Relaxed surfaces of GeSnTe2 (R3m)

Miller indices refer to the conventional cell with roughly a = 4.3 Å, c = 21.5 Å. A slab's termination, or an adsorbate's site, needn't be the most stable one. Unless it was free, the lattice is the bulk crystal's, which may come from another functional.

A (10-14) slab (5 Ge, 5 Sn and 10 Te atoms), relaxed in r2SCAN+rVV10 with the first 4 atoms held:
20
Lattice="4.3136 0 0 0 8.8644 0 0 0 26.8671" pbc="T T F"
Ge 0 4.18 13.32
Sn 0 8.605 13.325
Te 2.157 1.832 13.41
Te 2.157 6.063 13.547
Sn 0 4.256 7.329
Te 2.157 6.264 7.25
Te 2.157 1.649 7.41
Ge 0 8.721 7.498
Ge 2.157 1.953 10.261
Te 0 3.85 10.328
Sn 2.157 6.345 10.295
Te 0 8.474 10.261
Te 0 3.982 16.461
Sn 2.157 1.878 16.582
Te 0 8.224 16.561
Ge 2.157 6.328 16.71
Ge 0 8.595 19.325
Sn 0 4.138 19.425
Te 2.157 6.178 19.52
Te 2.157 1.525 19.597

A (11-20) slab (7 Ge, 7 Sn and 14 Te atoms), relaxed in r2SCAN+rVV10:
28
Lattice="7.4714 0 0 2.4905 7.3326 0 0 0 27.2209" pbc="T T F"
Te 7.388 5.326 7.149
Te 2.393 1.427 7.174
Sn 5.086 3.617 7.25
Ge 2.665 7.286 7.414
Ge 6.26 7.148 9.034
Sn 1.237 3.522 9.142
Te 6.136 1.519 9.223
Te 3.674 5.376 9.242
Te 2.417 1.444 11.491
Sn 5.072 3.651 11.513
Te 7.38 5.338 11.47
Ge 0.162 0.007 11.581
Te 6.159 1.506 13.61
Sn 1.249 3.549 13.61
Te 3.647 5.425 13.61
Ge 6.259 7.216 13.61
Ge 0.162 0.007 15.64
Te 2.417 1.444 15.73
Sn 5.072 3.651 15.708
Te 7.38 5.338 15.751
Te 6.136 1.519 17.998
Te 3.674 5.376 17.979
Sn 1.237 3.522 18.079
Ge 6.26 7.148 18.186
Ge 2.665 7.286 19.806
Te 2.393 1.427 20.047
Sn 5.086 3.617 19.971
Te 7.388 5.326 20.072

A (10-17) slab (7 Ge, 7 Sn and 14 Te atoms), relaxed in r2SCAN+rVV10 with the first 12 atoms held:
28
Lattice="4.3136 0 0 -2.1568 11.3907 0 0 0 30.2111" pbc="T T F"
Te 2.157 4.674 11.95
Ge 0 2.8 12.243
Te 2.157 0.564 12.966
Sn 2.157 9.919 13.452
Te 0 7.533 14.354
Ge 2.157 5.659 14.647
Te 0 3.423 15.371
Sn 2.157 1.387 15.857
Te 2.157 10.391 16.759
Ge 0 8.518 17.052
Te 2.157 6.282 17.776
Sn 0 4.246 18.261
Te -0.008 10.597 7.247
Ge 2.147 8.884 7.695
Te -0.005 6.221 8.206
Sn 2.149 4.326 8.884
Te -0.003 1.855 9.579
Ge 2.146 0.073 9.881
Te 2.156 9.133 10.49
Sn -0.006 7.105 11.009
Te 2.162 1.858 19.152
Ge 4.309 0.016 19.643
Te 0.008 9.134 20.067
Sn 2.157 7.068 20.621
Te 0.01 4.723 21.482
Ge 2.162 2.935 21.692
Te 0.008 0.504 22.547
Sn 0.007 9.951 22.914

A (1 0 -1 10) slab (7 Ge, 7 Sn and 14 Te atoms), relaxed in r2SCAN+rVV10 with the first 12 atoms held:
28
Lattice="4.3136 0 0 0 14.4509 0 0 0 26.4712" pbc="T T F"
Te 0 9.136 10.931
Te 2.157 1.788 11.141
Sn 2.157 7.21 11.749
Ge 0 14.44 11.741
Te 2.157 12.355 12.827
Te 0 5.007 13.036
Ge 2.157 3.208 13.637
Sn 0 10.429 13.644
Te 0 1.124 14.722
Te 2.157 8.226 14.932
Ge 0 6.427 15.532
Sn 2.157 13.648 15.54
Te 0 2.789 7.246
Te 2.157 10.08 7.458
Sn 2.157 1.025 8.136
Ge 0 8.469 8.191
Te 2.157 5.99 9.079
Te 0 13.077 9.306
Sn 0 4.128 9.854
Ge 2.157 11.371 9.9
Te 2.157 4.31 16.558
Te 0 11.377 16.712
Ge 2.157 9.547 17.341
Sn 0 2.359 17.379
Te 0 7.484 18.553
Te 2.157 0.015 18.708
Sn 2.157 5.633 19.214
Ge 0 12.748 19.155
